Relaxed structures: I4/mmm In(101) on Fm-3m DyH2(110)

10 cells of In(101) on 5 of DyH2(110), with [12-1] along [1-11]; the film is strained by +4.0% and −4.7% in the plane and +1.2% along its normal. The learned potential PET-MAD placed the film on the substrate, for up to three pairs of terminations. DFT then relaxed up to 6 Å on each side of the interface, with the rest of the substrate held and the rest of the film rigid, and the same atoms of each slab alone.

The interface (Dy35H70In50), relaxed in r2SCAN+rVV10:
155
Lattice="-7.309 5.1682 0 -3.6545 -10.3365 0 0 0 38.4" pbc="T T F"
H -9.125 -6.401 6.976
H -5.471 -6.401 6.976
H -9.129 -3.934 6.977
H -5.474 -3.934 6.977
H -1.82 -3.934 6.977
H -9.125 -1.233 6.976
H -5.471 -1.233 6.976
H -1.816 -1.233 6.976
H -5.474 1.234 6.977
H -1.82 1.234 6.977
Dy -10.953 -5.17 7.29
Dy -7.299 -5.171 7.29
Dy -3.644 -5.17 7.29
Dy -7.299 -0.002 7.29
Dy -3.644 -0.002 7.29
Dy -5.478 -7.753 8.9
Dy -9.132 -2.585 8.9
Dy -5.478 -2.585 8.9
Dy -1.823 -2.585 8.9
Dy -5.478 2.584 8.9
H -3.651 -9.032 8.953
H -7.307 -6.471 8.956
H -3.653 -6.471 8.956
H -7.305 -3.864 8.953
H -3.651 -3.864 8.953
H -7.307 -1.303 8.956
H -3.653 -1.303 8.956
H -7.305 1.304 8.953
H -3.651 1.304 8.953
H -7.307 3.865 8.956
H -5.483 -9.023 10.788
H -5.482 -6.48 10.785
Dy -7.308 -5.169 10.801
Dy -3.653 -5.169 10.801
H -9.137 -3.854 10.788
H -5.483 -3.854 10.788
H -1.828 -3.854 10.788
H -9.136 -1.312 10.785
H -5.482 -1.312 10.785
H -1.827 -1.312 10.785
Dy -7.308 -0.001 10.801
Dy -3.653 -0.001 10.801
H -5.483 1.314 10.788
H -5.482 3.856 10.785
Dy -7.308 5.167 10.801
H -3.655 -9.044 12.625
Dy -5.482 -7.752 12.625
H -7.309 -6.46 12.625
H -3.655 -6.46 12.625
H -7.309 -3.876 12.625
H -3.655 -3.876 12.625
Dy -9.136 -2.584 12.625
Dy -5.482 -2.584 12.625
Dy -1.827 -2.584 12.625
H -7.309 -1.292 12.625
H -3.655 -1.292 12.625
H -7.309 1.292 12.625
H -3.655 1.292 12.625
Dy -5.482 2.584 12.625
H -7.309 3.876 12.625
Dy -7.307 -5.167 14.431
Dy -3.653 -5.167 14.435
Dy -7.313 0 14.431
Dy -3.66 -0.001 14.429
Dy -0.004 0.001 14.428
H -5.481 -6.452 14.46
H -9.137 -6.449 14.464
H -9.138 -3.886 14.464
H -5.483 -3.883 14.466
H -1.831 -3.879 14.465
H -9.138 -1.286 14.463
H -5.484 -1.286 14.468
H -1.83 -1.281 14.465
H -5.487 1.285 14.464
H -1.833 1.282 14.462
H -3.658 -9.054 16.291
Dy -5.486 -7.752 16.31
H -7.314 -6.452 16.29
H -3.656 -6.451 16.297
H -7.312 -3.902 16.301
H -3.661 -3.886 16.298
Dy -9.133 -2.589 16.319
Dy -5.492 -2.589 16.328
Dy -1.833 -2.574 16.322
H -7.307 -1.278 16.284
H -3.662 -1.273 16.3
H -7.32 1.284 16.282
H -3.662 1.278 16.294
Dy -5.493 2.59 16.318
H -7.315 3.903 16.297
H -9.147 -6.316 17.882
H -5.478 -6.341 17.903
H -9.138 -4.026 17.883
H -5.489 -4.024 17.9
H -1.841 -4.003 17.897
H -5.488 -1.153 17.899
H -9.14 -1.14 17.866
H -1.84 -1.136 17.886
H -5.491 1.146 17.867
H -1.839 1.158 17.881
Dy -3.657 -5.167 18.149
Dy -7.321 0.012 18.127
Dy -3.663 -10.322 18.164
Dy -7.312 -5.194 18.16
Dy -3.667 0.006 18.158
In -7.323 -2.608 20.143
In -7.317 2.606 20.168
In -3.634 -7.743 20.299
In -3.669 -2.565 20.34
In -3.692 2.569 20.266
In -9.092 -0.015 20.83
In -9.165 -5.175 20.899
In -5.497 -5.195 20.877
In -5.538 0.012 20.89
In -1.822 0.033 20.891
In -8.657 -2.493 23
In -5.467 -3.195 23.145
In -3.563 1.544 23.25
In -6.833 2.805 23.181
In -4.604 -6.644 23.337
In -2.78 -1.506 23.336
In -3.817 -9.596 23.357
In -7.733 -5.709 23.42
In -2.226 -4.479 23.566
In -6.37 -0.268 23.628
In -5.743 -8.171 26.102
In -3.185 -6.104 26.102
In -6.474 -5.07 26.102
In -9.763 -4.036 26.102
In -3.916 -3.003 26.102
In -7.205 -1.969 26.102
In -1.358 -0.935 26.102
In -4.647 0.098 26.102
In -7.936 1.132 26.102
In -5.378 3.199 26.102
In -3.869 -7.813 28.756
In -7.158 -6.78 28.756
In -4.6 -4.712 28.756
In -7.889 -3.679 28.756
In -2.042 -2.645 28.756
In -5.331 -1.611 28.756
In -8.62 -0.578 28.756
In -2.773 0.456 28.756
In -6.062 1.49 28.756
In -6.793 4.591 28.756
In -4.577 -9.594 31.468
In -5.308 -6.493 31.468
In -8.597 -5.46 31.468
In -2.75 -4.426 31.468
In -6.039 -3.392 31.468
In -9.328 -2.358 31.468
In -3.481 -1.325 31.468
In -6.77 -0.291 31.468
In -4.212 1.776 31.468
In -7.501 2.81 31.468

The strained slab of I4/mmm In(101) alone (In50), relaxed in r2SCAN+rVV10:
50
Lattice="-7.309 5.1682 0 -3.6545 -10.3365 0 0 0 24" pbc="T T F"
In -3.287 -7.827 6.594
In -6.576 -6.795 6.594
In -9.867 -5.761 6.596
In -4.019 -4.727 6.597
In -7.309 -3.694 6.599
In -1.46 -2.661 6.595
In -4.749 -1.626 6.595
In -8.036 -0.593 6.596
In -2.19 0.441 6.592
In -5.478 1.475 6.592
In -4.057 -9.674 9.272
In -4.788 -6.573 9.272
In -8.074 -5.538 9.273
In -2.227 -4.505 9.272
In -5.516 -3.47 9.273
In -8.81 -2.438 9.273
In -2.958 -1.404 9.271
In -6.249 -0.372 9.272
In -3.691 1.696 9.27
In -6.977 2.73 9.271
In -5.598 -8.245 12.006
In -3.04 -6.177 12.006
In -6.329 -5.144 12.006
In -9.618 -4.11 12.006
In -3.771 -3.076 12.006
In -7.06 -2.043 12.006
In -1.212 -1.009 12.006
In -4.501 0.025 12.006
In -7.79 1.058 12.006
In -5.232 3.125 12.006
In -3.724 -7.887 14.661
In -7.013 -6.854 14.661
In -4.455 -4.786 14.661
In -7.744 -3.753 14.661
In -1.896 -2.719 14.661
In -5.185 -1.685 14.661
In -8.475 -0.652 14.661
In -2.627 0.382 14.661
In -5.916 1.416 14.661
In -6.647 4.517 14.661
In -4.432 -9.668 17.373
In -5.162 -6.567 17.373
In -8.451 -5.533 17.373
In -2.604 -4.5 17.373
In -5.893 -3.466 17.373
In -9.182 -2.432 17.373
In -3.335 -1.399 17.373
In -6.624 -0.365 17.373
In -4.066 1.702 17.373
In -7.355 2.736 17.373
